Relaxed surfaces of Ge2SeS (R3m)

Miller indices refer to the conventional cell with roughly a = 3.8 Å, c = 19.7 Å. A slab's termination, or an adsorbate's site, needn't be the most stable one. Unless it was free, the lattice is the bulk crystal's, which may come from another functional.

A (11-20) slab (14 Ge, 7 S and 7 Se atoms), relaxed in r2SCAN+rVV10:
28
Lattice="6.6364 0 0 2.2121 6.8327 0 0 0 25.3945" pbc="T T F"
Ge 4.632 3.18 7.022
Se 6.62 4.61 6.963
Ge 2.474 6.767 7.042
S 2.199 1.124 7.098
S 5.516 1.355 8.613
Ge 1.093 3.211 8.739
Se 3.311 4.725 8.714
Ge 5.618 6.653 8.658
Ge 4.398 3.349 10.797
Se 6.529 4.558 10.801
Ge 0.009 0.022 10.868
S 2.056 1.125 10.866
S 5.488 1.316 12.697
Ge 7.626 3.13 12.697
Se 3.206 4.784 12.697
Ge 5.377 6.738 12.697
Ge 0.009 0.022 14.527
S 2.056 1.125 14.528
Ge 4.398 3.349 14.598
Se 6.529 4.558 14.594
Ge 1.093 3.211 16.656
Se 3.311 4.725 16.68
Ge 5.618 6.653 16.736
S 5.516 1.355 16.781
S 2.199 1.124 18.297
Ge 4.632 3.18 18.372
Se 6.62 4.61 18.432
Ge 2.474 6.767 18.352
